Relaxed structures from a DFT study of an adlayer of atomic F on Mo(321)

They can include metastable forms and reference structures, such as a clean host or a free molecule. Learned potentials proposed many of the starting structures, and made any amorphous part.

A slab (FMo66), relaxed in rev-vdW-DF2 with the first 30 atoms held:
67
Lattice="9.9571 0 0 -1.9914 11.1768 0 0 0 25" pbc="T T F"
Mo 0 0 6
Mo 7.966 1.863 6
Mo 5.974 3.726 6
Mo 3.983 5.588 6
Mo 1.991 7.451 6
Mo 0 9.314 6
Mo 2.987 0.532 6.841
Mo 0.996 2.395 6.841
Mo 8.961 4.258 6.841
Mo 6.97 6.121 6.841
Mo 4.978 7.983 6.841
Mo 2.987 9.846 6.841
Mo 5.974 1.065 7.683
Mo 3.983 2.927 7.683
Mo 1.991 4.79 7.683
Mo 0 6.653 7.683
Mo 7.966 8.516 7.683
Mo 5.974 10.379 7.683
Mo 8.961 1.597 8.525
Mo 6.97 3.46 8.525
Mo 4.978 5.322 8.525
Mo 2.987 7.185 8.525
Mo 0.996 9.048 8.525
Mo -0.996 10.911 8.525
Mo 3.983 0.266 9.366
Mo 1.991 2.129 9.366
Mo 0 3.992 9.366
Mo 7.966 5.854 9.366
Mo 5.974 7.717 9.366
Mo 3.983 9.58 9.366
Mo 6.987 0.789 10.221
Mo 4.996 2.652 10.216
Mo 3.007 4.524 10.214
Mo 1.017 6.381 10.218
Mo -0.975 8.245 10.217
Mo 6.994 10.107 10.219
Mo 0.035 1.303 11.068
Mo 8.007 3.165 11.068
Mo 6.012 5.029 11.068
Mo 4.021 6.893 11.07
Mo 2.034 8.758 11.07
Mo 0.041 10.623 11.071
Mo 2.999 1.865 11.873
Mo 1.032 3.71 11.903
Mo -0.961 5.569 11.901
Mo 7.005 7.432 11.909
Mo 5.014 9.297 11.9
Mo 3.013 11.171 11.924
Mo 7.972 0.508 12.785
Mo 5.975 2.38 12.758
Mo 4.004 4.223 12.774
Mo 2.008 6.1 12.774
Mo 0.023 7.968 12.765
Mo 7.983 9.832 12.777
Mo 0.991 1.097 13.473
Mo 8.929 2.96 13.476
Mo 6.935 4.802 13.472
Mo 4.947 6.68 13.479
Mo 2.963 8.552 13.479
Mo 0.967 10.418 13.454
Mo 2.017 3.403 14.234
Mo -0.037 5.305 14.217
Mo 7.953 7.15 14.218
Mo 5.942 9.029 14.23
Mo 3.962 1.628 14.314
Mo 3.982 10.862 14.278
F 5.12 0.782 15.86

A slab (FMo66), relaxed in rev-vdW-DF2 with the first 30 atoms held:
67
Lattice="9.9571 0 0 -1.9914 11.1768 0 0 0 25" pbc="T T F"
Mo 0 0 6
Mo 7.966 1.863 6
Mo 5.974 3.726 6
Mo 3.983 5.588 6
Mo 1.991 7.451 6
Mo 0 9.314 6
Mo 2.987 0.532 6.841
Mo 0.996 2.395 6.841
Mo 8.961 4.258 6.841
Mo 6.97 6.121 6.841
Mo 4.978 7.983 6.841
Mo 2.987 9.846 6.841
Mo 5.974 1.065 7.683
Mo 3.983 2.927 7.683
Mo 1.991 4.79 7.683
Mo 0 6.653 7.683
Mo 7.966 8.516 7.683
Mo 5.974 10.379 7.683
Mo 8.961 1.597 8.525
Mo 6.97 3.46 8.525
Mo 4.978 5.322 8.525
Mo 2.987 7.185 8.525
Mo 0.996 9.048 8.525
Mo -0.996 10.911 8.525
Mo 3.983 0.266 9.366
Mo 1.991 2.129 9.366
Mo 0 3.992 9.366
Mo 7.966 5.854 9.366
Mo 5.974 7.717 9.366
Mo 3.983 9.58 9.366
Mo 6.994 0.789 10.214
Mo 5.001 2.652 10.211
Mo 3.009 4.52 10.222
Mo 1.019 6.378 10.215
Mo -0.971 8.237 10.22
Mo 6.992 10.1 10.217
Mo 0.039 1.305 11.067
Mo 8.005 3.177 11.065
Mo 6.015 5.03 11.089
Mo 4.019 6.901 11.07
Mo 2.035 8.752 11.068
Mo 0.041 10.618 11.068
Mo 3.027 1.838 11.9
Mo 1.029 3.699 11.901
Mo -0.964 5.569 11.918
Mo 7.004 7.419 11.92
Mo 5.02 9.295 11.909
Mo 3.026 11.153 11.905
Mo 3.99 4.245 12.743
Mo 8.002 0.527 12.767
Mo 6.006 2.398 12.768
Mo 2.013 6.106 12.776
Mo 0.033 7.988 12.787
Mo 8.001 9.831 12.771
Mo 0.978 1.072 13.482
Mo 8.937 2.97 13.486
Mo 6.952 4.751 13.528
Mo 4.912 6.697 13.518
Mo 2.98 8.522 13.486
Mo 0.966 10.416 13.488
Mo 3.969 1.577 14.222
Mo 1.977 3.427 14.213
Mo 0.022 5.307 14.223
Mo 7.959 7.177 14.198
Mo 5.944 9.12 14.225
Mo 3.955 10.902 14.223
F 6.204 5.817 15.221

A slab (F4Mo66), relaxed in rev-vdW-DF2 with the first 30 atoms held:
70
Lattice="9.9571 0 0 -1.9914 11.1768 0 0 0 25" pbc="T T F"
Mo 0 0 6
Mo 7.966 1.863 6
Mo 5.974 3.726 6
Mo 3.983 5.588 6
Mo 1.991 7.451 6
Mo 0 9.314 6
Mo 2.987 0.532 6.841
Mo 0.996 2.395 6.841
Mo 8.961 4.258 6.841
Mo 6.97 6.121 6.841
Mo 4.978 7.983 6.841
Mo 2.987 9.846 6.841
Mo 5.974 1.065 7.683
Mo 3.983 2.927 7.683
Mo 1.991 4.79 7.683
Mo 0 6.653 7.683
Mo 7.966 8.516 7.683
Mo 5.974 10.379 7.683
Mo 8.961 1.597 8.525
Mo 6.97 3.46 8.525
Mo 4.978 5.322 8.525
Mo 2.987 7.185 8.525
Mo 0.996 9.048 8.525
Mo -0.996 10.911 8.525
Mo 3.983 0.266 9.366
Mo 1.991 2.129 9.366
Mo 0 3.992 9.366
Mo 7.966 5.854 9.366
Mo 5.974 7.717 9.366
Mo 3.983 9.58 9.366
Mo 6.986 0.801 10.222
Mo 5.001 2.669 10.215
Mo 3.005 4.531 10.22
Mo 1.018 6.392 10.22
Mo -0.976 8.256 10.222
Mo 6.988 10.111 10.226
Mo 0.038 1.307 11.065
Mo 8.008 3.169 11.066
Mo 6.011 5.035 11.066
Mo 4.031 6.902 11.074
Mo 2.031 8.764 11.069
Mo 0.038 10.621 11.065
Mo 4.972 0.025 11.882
Mo 2.993 1.872 11.85
Mo 1.012 3.733 11.914
Mo -0.985 5.59 11.86
Mo 6.989 7.458 11.92
Mo 4.982 9.332 11.891
Mo 7.937 0.485 12.781
Mo 5.953 2.356 12.763
Mo 3.971 4.207 12.773
Mo 1.981 6.111 12.753
Mo -0.007 7.938 12.775
Mo 7.941 9.82 12.769
Mo 8.926 2.963 13.444
Mo 6.973 4.827 13.45
Mo 2.994 8.586 13.45
Mo 0.992 10.44 13.443
Mo 0.998 1.113 13.451
Mo 4.961 6.713 13.458
Mo 3.967 1.611 14.336
Mo 2.019 3.386 14.28
Mo -0.023 5.34 14.314
Mo 8.003 7.108 14.297
Mo 5.959 9.044 14.368
Mo 4.013 10.876 14.378
F 1.155 4.498 15.842
F 5.066 0.859 15.902
F 7.21 8.167 15.866
F 5.141 10.104 15.956

A slab (F4Mo66), relaxed in rev-vdW-DF2 with the first 30 atoms held:
70
Lattice="9.9571 0 0 -1.9914 11.1768 0 0 0 25" pbc="T T F"
Mo 0 0 6
Mo 7.966 1.863 6
Mo 5.974 3.726 6
Mo 3.983 5.588 6
Mo 1.991 7.451 6
Mo 0 9.314 6
Mo 2.987 0.532 6.841
Mo 0.996 2.395 6.841
Mo 8.961 4.258 6.841
Mo 6.97 6.121 6.841
Mo 4.978 7.983 6.841
Mo 2.987 9.846 6.841
Mo 5.974 1.065 7.683
Mo 3.983 2.927 7.683
Mo 1.991 4.79 7.683
Mo 0 6.653 7.683
Mo 7.966 8.516 7.683
Mo 5.974 10.379 7.683
Mo 8.961 1.597 8.525
Mo 6.97 3.46 8.525
Mo 4.978 5.322 8.525
Mo 2.987 7.185 8.525
Mo 0.996 9.048 8.525
Mo -0.996 10.911 8.525
Mo 3.983 0.266 9.366
Mo 1.991 2.129 9.366
Mo 0 3.992 9.366
Mo 7.966 5.854 9.366
Mo 5.974 7.717 9.366
Mo 3.983 9.58 9.366
Mo 6.992 0.805 10.217
Mo 4.998 2.668 10.22
Mo 3.003 4.525 10.223
Mo 1.018 6.394 10.217
Mo -0.976 8.257 10.22
Mo 6.986 10.113 10.223
Mo 0.047 1.312 11.07
Mo 8 3.17 11.063
Mo 6.013 5.034 11.067
Mo 4.03 6.901 11.07
Mo 2.026 8.758 11.063
Mo 0.039 10.623 11.067
Mo 4.985 0.008 11.851
Mo 3.009 1.867 11.913
Mo 0.993 3.746 11.893
Mo -0.99 5.597 11.851
Mo 6.992 7.455 11.913
Mo 4.976 9.334 11.893
Mo 7.95 0.496 12.767
Mo 5.964 2.343 12.774
Mo 3.961 4.233 12.765
Mo 1.976 6.084 12.767
Mo -0.011 7.932 12.774
Mo 7.944 9.821 12.765
Mo 8.96 2.979 13.441
Mo 2.985 8.568 13.441
Mo 0.974 1.119 13.453
Mo 6.975 4.843 13.457
Mo 4.956 6.707 13.452
Mo 1.001 10.432 13.457
Mo 3.996 1.534 14.285
Mo 0.009 5.319 14.335
Mo 7.979 7.122 14.285
Mo 3.992 10.908 14.335
Mo 1.98 3.454 14.354
Mo 5.963 9.043 14.354
F 3.201 2.591 15.866
F 1.099 4.573 15.924
F 7.183 8.179 15.866
F 5.082 10.161 15.924

A slab (F4Mo66), relaxed in rev-vdW-DF2 with the first 30 atoms held:
70
Lattice="9.9571 0 0 -1.9914 11.1768 0 0 0 25" pbc="T T F"
Mo 0 0 6
Mo 7.966 1.863 6
Mo 5.974 3.726 6
Mo 3.983 5.588 6
Mo 1.991 7.451 6
Mo 0 9.314 6
Mo 2.987 0.532 6.841
Mo 0.996 2.395 6.841
Mo 8.961 4.258 6.841
Mo 6.97 6.121 6.841
Mo 4.978 7.983 6.841
Mo 2.987 9.846 6.841
Mo 5.974 1.065 7.683
Mo 3.983 2.927 7.683
Mo 1.991 4.79 7.683
Mo 0 6.653 7.683
Mo 7.966 8.516 7.683
Mo 5.974 10.379 7.683
Mo 8.961 1.597 8.525
Mo 6.97 3.46 8.525
Mo 4.978 5.322 8.525
Mo 2.987 7.185 8.525
Mo 0.996 9.048 8.525
Mo -0.996 10.911 8.525
Mo 3.983 0.266 9.366
Mo 1.991 2.129 9.366
Mo 0 3.992 9.366
Mo 7.966 5.854 9.366
Mo 5.974 7.717 9.366
Mo 3.983 9.58 9.366
Mo 6.989 0.807 10.212
Mo 5.004 2.675 10.215
Mo 3.009 4.527 10.225
Mo 1.014 6.384 10.226
Mo -0.979 8.252 10.223
Mo 6.985 10.117 10.219
Mo 0.043 1.308 11.068
Mo 8.009 3.178 11.072
Mo 6.016 5.041 11.071
Mo 4.025 6.899 11.069
Mo 2.026 8.756 11.064
Mo 0.032 10.615 11.062
Mo 4.983 0.01 11.85
Mo 3.02 1.851 11.888
Mo 1.02 3.723 11.915
Mo -0.993 5.607 11.893
Mo 6.97 7.473 11.881
Mo 4.972 9.336 11.876
Mo 7.949 0.495 12.758
Mo 5.984 2.36 12.764
Mo 3.983 4.231 12.774
Mo 1.976 6.095 12.768
Mo -0.028 7.939 12.781
Mo 7.932 9.796 12.777
Mo 2.985 8.573 13.439
Mo 0.986 10.411 13.45
Mo 0.969 1.098 13.462
Mo 8.946 2.975 13.452
Mo 6.979 4.864 13.456
Mo 4.987 6.73 13.452
Mo 3.986 1.542 14.222
Mo 1.985 3.403 14.277
Mo 3.985 10.918 14.316
Mo 0.005 5.304 14.366
Mo 7.981 7.165 14.39
Mo 5.982 9.037 14.373
F 1.231 4.428 15.882
F -0.809 6.375 15.934
F 7.117 8.266 15.93
F 5.051 10.185 15.91

A slab (F4Mo66), relaxed in rev-vdW-DF2 with the first 30 atoms held:
70
Lattice="9.9571 0 0 -1.9914 11.1768 0 0 0 25" pbc="T T F"
Mo 0 0 6
Mo 7.966 1.863 6
Mo 5.974 3.726 6
Mo 3.983 5.588 6
Mo 1.991 7.451 6
Mo 0 9.314 6
Mo 2.987 0.532 6.841
Mo 0.996 2.395 6.841
Mo 8.961 4.258 6.841
Mo 6.97 6.121 6.841
Mo 4.978 7.983 6.841
Mo 2.987 9.846 6.841
Mo 5.974 1.065 7.683
Mo 3.983 2.927 7.683
Mo 1.991 4.79 7.683
Mo 0 6.653 7.683
Mo 7.966 8.516 7.683
Mo 5.974 10.379 7.683
Mo 8.961 1.597 8.525
Mo 6.97 3.46 8.525
Mo 4.978 5.322 8.525
Mo 2.987 7.185 8.525
Mo 0.996 9.048 8.525
Mo -0.996 10.911 8.525
Mo 3.983 0.266 9.366
Mo 1.991 2.129 9.366
Mo 0 3.992 9.366
Mo 7.966 5.854 9.366
Mo 5.974 7.717 9.366
Mo 3.983 9.58 9.366
Mo 6.985 0.8 10.215
Mo 5.001 2.661 10.216
Mo 3.005 4.526 10.209
Mo 1.014 6.392 10.227
Mo -0.977 8.256 10.22
Mo 6.998 10.115 10.213
Mo 0.04 1.31 11.06
Mo 8.008 3.178 11.067
Mo 6.011 5.046 11.063
Mo 4.026 6.9 11.089
Mo 2.036 8.767 11.079
Mo 0.051 10.619 11.067
Mo 5.001 0.004 11.911
Mo 2.999 1.861 11.864
Mo 1.015 3.73 11.919
Mo -0.996 5.594 11.861
Mo 6.986 7.46 11.932
Mo 4.994 9.305 11.883
Mo 1.945 6.091 12.71
Mo 7.969 0.5 12.755
Mo 5.964 2.384 12.754
Mo 3.976 4.204 12.767
Mo -0.007 7.943 12.777
Mo 7.956 9.844 12.771
Mo 1.001 1.119 13.449
Mo 8.934 2.97 13.444
Mo 6.953 4.851 13.464
Mo 4.941 6.625 13.494
Mo 3.016 8.615 13.543
Mo 0.988 10.402 13.458
Mo 3.957 1.621 14.319
Mo 2.035 3.385 14.291
Mo -0.045 5.334 14.315
Mo 8.011 7.11 14.295
Mo 6.024 9.131 14.305
Mo 4.037 10.857 14.284
F 3.542 7.183 15.029
F 5.158 0.795 15.842
F 1.179 4.533 15.83
F 7.136 8.217 15.849

A slab (F6Mo66), relaxed in rev-vdW-DF2 with the first 30 atoms held:
72
Lattice="9.9571 0 0 -1.9914 11.1768 0 0 0 25" pbc="T T F"
Mo 0 0 6
Mo 7.966 1.863 6
Mo 5.974 3.726 6
Mo 3.983 5.588 6
Mo 1.991 7.451 6
Mo 0 9.314 6
Mo 2.987 0.532 6.841
Mo 0.996 2.395 6.841
Mo 8.961 4.258 6.841
Mo 6.97 6.121 6.841
Mo 4.978 7.983 6.841
Mo 2.987 9.846 6.841
Mo 5.974 1.065 7.683
Mo 3.983 2.927 7.683
Mo 1.991 4.79 7.683
Mo 0 6.653 7.683
Mo 7.966 8.516 7.683
Mo 5.974 10.379 7.683
Mo 8.961 1.597 8.525
Mo 6.97 3.46 8.525
Mo 4.978 5.322 8.525
Mo 2.987 7.185 8.525
Mo 0.996 9.048 8.525
Mo -0.996 10.911 8.525
Mo 3.983 0.266 9.366
Mo 1.991 2.129 9.366
Mo 0 3.992 9.366
Mo 7.966 5.854 9.366
Mo 5.974 7.717 9.366
Mo 3.983 9.58 9.366
Mo 6.992 0.808 10.223
Mo 5 2.671 10.223
Mo 3.009 4.534 10.223
Mo 1.018 6.397 10.223
Mo -0.974 8.259 10.223
Mo 6.992 10.122 10.223
Mo 0.04 1.312 11.067
Mo 8.006 3.174 11.067
Mo 6.015 5.037 11.067
Mo 4.023 6.9 11.067
Mo 2.032 8.762 11.067
Mo 0.04 10.626 11.067
Mo 4.975 0.021 11.872
Mo 2.984 1.884 11.872
Mo 0.992 3.747 11.873
Mo -0.999 5.609 11.872
Mo 6.967 7.472 11.872
Mo 4.975 9.335 11.873
Mo 7.934 0.486 12.768
Mo 5.943 2.349 12.768
Mo 3.951 4.211 12.768
Mo 1.96 6.074 12.767
Mo -0.032 7.937 12.767
Mo 7.934 9.8 12.767
Mo 1.008 1.131 13.443
Mo 8.973 2.994 13.443
Mo 6.982 4.857 13.443
Mo 4.99 6.719 13.443
Mo 2.999 8.582 13.442
Mo 1.007 10.445 13.442
Mo 3.997 1.573 14.374
Mo 2.006 3.436 14.374
Mo 0.014 5.298 14.374
Mo 7.98 7.161 14.373
Mo 5.988 9.024 14.373
Mo 3.997 10.886 14.374
F 5.15 0.799 15.918
F 3.158 2.662 15.918
F 1.167 4.524 15.918
F -0.826 6.387 15.918
F 7.14 8.249 15.918
F 5.15 10.112 15.918

A slab (F6Mo66), relaxed in rev-vdW-DF2 with the first 30 atoms held:
72
Lattice="9.9571 0 0 -1.9914 11.1768 0 0 0 25" pbc="T T F"
Mo 0 0 6
Mo 7.966 1.863 6
Mo 5.974 3.726 6
Mo 3.983 5.588 6
Mo 1.991 7.451 6
Mo 0 9.314 6
Mo 2.987 0.532 6.841
Mo 0.996 2.395 6.841
Mo 8.961 4.258 6.841
Mo 6.97 6.121 6.841
Mo 4.978 7.983 6.841
Mo 2.987 9.846 6.841
Mo 5.974 1.065 7.683
Mo 3.983 2.927 7.683
Mo 1.991 4.79 7.683
Mo 0 6.653 7.683
Mo 7.966 8.516 7.683
Mo 5.974 10.379 7.683
Mo 8.961 1.597 8.525
Mo 6.97 3.46 8.525
Mo 4.978 5.322 8.525
Mo 2.987 7.185 8.525
Mo 0.996 9.048 8.525
Mo -0.996 10.911 8.525
Mo 3.983 0.266 9.366
Mo 1.991 2.129 9.366
Mo 0 3.992 9.366
Mo 7.966 5.854 9.366
Mo 5.974 7.717 9.366
Mo 3.983 9.58 9.366
Mo 6.994 0.809 10.219
Mo 5.003 2.673 10.222
Mo 3.013 4.53 10.218
Mo 1.011 6.392 10.22
Mo -0.977 8.258 10.217
Mo 6.985 10.122 10.217
Mo 0.046 1.311 11.091
Mo 8.013 3.172 11.083
Mo 6.02 5.036 11.066
Mo 4.021 6.896 11.06
Mo 2.026 8.758 11.059
Mo 0.036 10.627 11.062
Mo 4.983 0.007 11.844
Mo 3.012 1.867 11.906
Mo 1.002 3.729 11.899
Mo -0.997 5.618 11.863
Mo 6.964 7.463 11.872
Mo 4.971 9.343 11.878
Mo 7.925 0.469 12.766
Mo 5.955 2.348 12.763
Mo 3.965 4.238 12.772
Mo 1.971 6.072 12.752
Mo -0.027 7.928 12.774
Mo 7.936 9.754 12.756
Mo 4.983 6.73 13.439
Mo 2.982 8.56 13.433
Mo 0.978 10.434 13.448
Mo 0.988 1.046 13.475
Mo 8.981 3.069 13.5
Mo 6.993 4.853 13.453
Mo 4.003 1.53 14.28
Mo 2.031 3.468 14.35
Mo 3.936 10.882 14.332
Mo 0.027 5.283 14.383
Mo 7.971 7.159 14.381
Mo 5.986 9.021 14.371
F 9.115 1.339 14.721
F 3.233 2.567 15.87
F 1.245 4.558 15.919
F -0.84 6.368 15.923
F 7.113 8.255 15.928
F 5.076 10.196 15.893

A slab (F6Mo66), relaxed in rev-vdW-DF2 with the first 30 atoms held:
72
Lattice="9.9571 0 0 -1.9914 11.1768 0 0 0 25" pbc="T T F"
Mo 0 0 6
Mo 7.966 1.863 6
Mo 5.974 3.726 6
Mo 3.983 5.588 6
Mo 1.991 7.451 6
Mo 0 9.314 6
Mo 2.987 0.532 6.841
Mo 0.996 2.395 6.841
Mo 8.961 4.258 6.841
Mo 6.97 6.121 6.841
Mo 4.978 7.983 6.841
Mo 2.987 9.846 6.841
Mo 5.974 1.065 7.683
Mo 3.983 2.927 7.683
Mo 1.991 4.79 7.683
Mo 0 6.653 7.683
Mo 7.966 8.516 7.683
Mo 5.974 10.379 7.683
Mo 8.961 1.597 8.525
Mo 6.97 3.46 8.525
Mo 4.978 5.322 8.525
Mo 2.987 7.185 8.525
Mo 0.996 9.048 8.525
Mo -0.996 10.911 8.525
Mo 3.983 0.266 9.366
Mo 1.991 2.129 9.366
Mo 0 3.992 9.366
Mo 7.966 5.854 9.366
Mo 5.974 7.717 9.366
Mo 3.983 9.58 9.366
Mo 6.987 0.802 10.222
Mo 5 2.669 10.22
Mo 3.003 4.532 10.219
Mo 1.015 6.391 10.224
Mo -0.971 8.262 10.22
Mo 6.998 10.127 10.214
Mo 0.04 1.31 11.063
Mo 8.005 3.175 11.067
Mo 6.007 5.037 11.061
Mo 4.021 6.894 11.088
Mo 2.045 8.76 11.085
Mo 0.043 10.627 11.064
Mo 6.982 7.46 11.837
Mo 4.984 0.026 11.871
Mo 2.981 1.875 11.875
Mo 0.996 3.749 11.879
Mo 8.954 5.611 11.876
Mo 5 9.308 11.918
Mo 7.952 0.501 12.745
Mo -0.028 7.95 12.748
Mo 5.953 2.342 12.777
Mo 3.957 4.16 12.761
Mo 1.931 6.043 12.777
Mo 7.962 9.8 12.771
Mo 1.001 1.143 13.449
Mo 8.968 2.989 13.445
Mo 6.95 4.855 13.437
Mo 1.017 10.436 13.448
Mo 4.994 6.641 13.48
Mo 2.981 8.647 13.502
Mo 7.953 7.197 14.324
Mo 6.035 8.987 14.277
Mo 4.006 1.555 14.386
Mo 1.994 3.43 14.385
Mo -0.029 5.269 14.378
Mo 3.978 10.886 14.359
F 3.125 6.902 14.699
F 5.154 0.762 15.939
F 3.151 2.652 15.924
F 1.149 4.552 15.92
F -0.921 6.45 15.904
F 5.254 10.041 15.854

A slab (F6Mo66), relaxed in rev-vdW-DF2 with the first 30 atoms held:
72
Lattice="9.9571 0 0 -1.9914 11.1768 0 0 0 25" pbc="T T F"
Mo 0 0 6
Mo 7.966 1.863 6
Mo 5.974 3.726 6
Mo 3.983 5.588 6
Mo 1.991 7.451 6
Mo 0 9.314 6
Mo 2.987 0.532 6.841
Mo 0.996 2.395 6.841
Mo 8.961 4.258 6.841
Mo 6.97 6.121 6.841
Mo 4.978 7.983 6.841
Mo 2.987 9.846 6.841
Mo 5.974 1.065 7.683
Mo 3.983 2.927 7.683
Mo 1.991 4.79 7.683
Mo 0 6.653 7.683
Mo 7.966 8.516 7.683
Mo 5.974 10.379 7.683
Mo 8.961 1.597 8.525
Mo 6.97 3.46 8.525
Mo 4.978 5.322 8.525
Mo 2.987 7.185 8.525
Mo 0.996 9.048 8.525
Mo -0.996 10.911 8.525
Mo 3.983 0.266 9.366
Mo 1.991 2.129 9.366
Mo 0 3.992 9.366
Mo 7.966 5.854 9.366
Mo 5.974 7.717 9.366
Mo 3.983 9.58 9.366
Mo 6.991 0.8 10.23
Mo 5.005 2.67 10.215
Mo 3.002 4.53 10.216
Mo 1.014 6.398 10.216
Mo -0.973 8.263 10.212
Mo 6.995 10.121 10.228
Mo 0.05 1.307 11.084
Mo 8.01 3.17 11.065
Mo 6.008 5.028 11.052
Mo 4.018 6.899 11.061
Mo 2.036 8.769 11.068
Mo 0.041 10.627 11.089
Mo 6.978 7.46 11.842
Mo 4.988 0.019 11.885
Mo 2.986 1.873 11.892
Mo 0.996 3.756 11.86
Mo 8.95 5.605 11.871
Mo 4.996 9.316 11.911
Mo 3.957 4.207 12.748
Mo 7.94 0.51 12.754
Mo 5.949 2.352 12.782
Mo 1.963 6.066 12.77
Mo -0.02 7.902 12.752
Mo 7.928 9.765 12.772
Mo 8.984 2.989 13.447
Mo 6.963 4.856 13.429
Mo 4.982 6.687 13.442
Mo 1.021 1.214 13.504
Mo 2.946 8.576 13.453
Mo 1.02 10.375 13.475
Mo 7.95 7.154 14.338
Mo 5.965 8.944 14.283
Mo 4.056 1.596 14.373
Mo 1.999 3.438 14.381
Mo 0.012 5.288 14.371
Mo 3.968 10.898 14.357
F -0.789 10.683 14.739
F 5.171 0.777 15.942
F 3.22 2.72 15.904
F 1.132 4.52 15.933
F -0.921 6.428 15.915
F 5.212 10.015 15.856

A slab (F8Mo66), relaxed in rev-vdW-DF2 with the first 30 atoms held:
74
Lattice="9.9571 0 0 -1.9914 11.1768 0 0 0 25" pbc="T T F"
Mo 0 0 6
Mo 7.966 1.863 6
Mo 5.974 3.726 6
Mo 3.983 5.588 6
Mo 1.991 7.451 6
Mo 0 9.314 6
Mo 2.987 0.532 6.841
Mo 0.996 2.395 6.841
Mo 8.961 4.258 6.841
Mo 6.97 6.121 6.841
Mo 4.978 7.983 6.841
Mo 2.987 9.846 6.841
Mo 5.974 1.065 7.683
Mo 3.983 2.927 7.683
Mo 1.991 4.79 7.683
Mo 0 6.653 7.683
Mo 7.966 8.516 7.683
Mo 5.974 10.379 7.683
Mo 8.961 1.597 8.525
Mo 6.97 3.46 8.525
Mo 4.978 5.322 8.525
Mo 2.987 7.185 8.525
Mo 0.996 9.048 8.525
Mo -0.996 10.911 8.525
Mo 3.983 0.266 9.366
Mo 1.991 2.129 9.366
Mo 0 3.992 9.366
Mo 7.966 5.854 9.366
Mo 5.974 7.717 9.366
Mo 3.983 9.58 9.366
Mo 6.995 0.814 10.214
Mo 4.998 2.67 10.219
Mo 3.009 4.536 10.223
Mo 1.021 6.402 10.214
Mo -0.976 8.258 10.219
Mo 6.992 10.124 10.223
Mo 0.042 1.315 11.062
Mo 8.005 3.171 11.082
Mo 6.021 5.032 11.078
Mo 4.025 6.904 11.062
Mo 2.031 8.76 11.082
Mo 0.047 10.621 11.078
Mo 4.981 0.012 11.886
Mo 2.989 1.89 11.854
Mo 0.995 3.739 11.863
Mo -0.994 5.6 11.886
Mo 6.971 7.478 11.854
Mo 4.978 9.327 11.862
Mo 7.944 0.442 12.764
Mo 5.929 2.318 12.757
Mo 3.95 4.207 12.754
Mo 1.97 6.03 12.764
Mo -0.045 7.906 12.757
Mo 7.933 9.796 12.754
Mo 0.998 1.129 13.445
Mo 4.98 6.717 13.445
Mo 8.984 2.939 13.463
Mo 6.991 4.923 13.491
Mo 3.009 8.527 13.463
Mo 1.017 10.512 13.491
Mo 3.964 1.537 14.378
Mo 1.986 3.419 14.374
Mo 0.055 5.311 14.366
Mo 7.947 7.125 14.377
Mo 5.969 9.007 14.374
Mo 4.038 10.899 14.366
F 7.111 3.184 14.688
F 1.137 8.773 14.688
F 5.219 0.869 15.889
F 3.129 2.634 15.918
F 1.154 4.499 15.927
F -0.755 6.457 15.889
F 7.112 8.222 15.918
F 5.137 10.087 15.927

A slab (F8Mo66), relaxed in rev-vdW-DF2 with the first 30 atoms held:
74
Lattice="9.9571 0 0 -1.9914 11.1768 0 0 0 25" pbc="T T F"
Mo 0 0 6
Mo 7.966 1.863 6
Mo 5.974 3.726 6
Mo 3.983 5.588 6
Mo 1.991 7.451 6
Mo 0 9.314 6
Mo 2.987 0.532 6.841
Mo 0.996 2.395 6.841
Mo 8.961 4.258 6.841
Mo 6.97 6.121 6.841
Mo 4.978 7.983 6.841
Mo 2.987 9.846 6.841
Mo 5.974 1.065 7.683
Mo 3.983 2.927 7.683
Mo 1.991 4.79 7.683
Mo 0 6.653 7.683
Mo 7.966 8.516 7.683
Mo 5.974 10.379 7.683
Mo 8.961 1.597 8.525
Mo 6.97 3.46 8.525
Mo 4.978 5.322 8.525
Mo 2.987 7.185 8.525
Mo 0.996 9.048 8.525
Mo -0.996 10.911 8.525
Mo 3.983 0.266 9.366
Mo 1.991 2.129 9.366
Mo 0 3.992 9.366
Mo 7.966 5.854 9.366
Mo 5.974 7.717 9.366
Mo 3.983 9.58 9.366
Mo 6.989 0.809 10.223
Mo 5.007 2.676 10.209
Mo 3.003 4.534 10.212
Mo 1.019 6.396 10.222
Mo -0.977 8.262 10.225
Mo 6.999 10.122 10.219
Mo 0.045 1.299 11.076
Mo 8.009 3.174 11.061
Mo 6.012 5.041 11.058
Mo 4.022 6.903 11.085
Mo 2.036 8.762 11.078
Mo 0.044 10.622 11.085
Mo 4.985 0.029 11.852
Mo 2.983 1.861 11.88
Mo 0.997 3.758 11.856
Mo 8.955 5.597 11.866
Mo 6.973 7.475 11.87
Mo 4.979 9.322 11.883
Mo 7.934 0.487 12.74
Mo 3.966 4.165 12.729
Mo -0.039 7.891 12.745
Mo 5.952 2.347 12.773
Mo 1.945 6.04 12.771
Mo 7.912 9.776 12.791
Mo 8.985 2.976 13.441
Mo 6.956 4.87 13.438
Mo 1.016 1.211 13.494
Mo 4.998 6.654 13.469
Mo 2.98 8.664 13.498
Mo 1.031 10.371 13.471
Mo 4.04 1.593 14.363
Mo 2.007 3.419 14.374
Mo -0.024 5.26 14.378
Mo 7.964 7.146 14.376
Mo 5.994 9.022 14.37
Mo 3.99 10.882 14.373
F 3.14 6.927 14.701
F -0.838 10.652 14.695
F 5.139 0.778 15.926
F 3.218 2.712 15.902
F 1.159 4.516 15.909
F -0.845 6.365 15.917
F 7.146 8.253 15.916
F 5.193 10.154 15.902
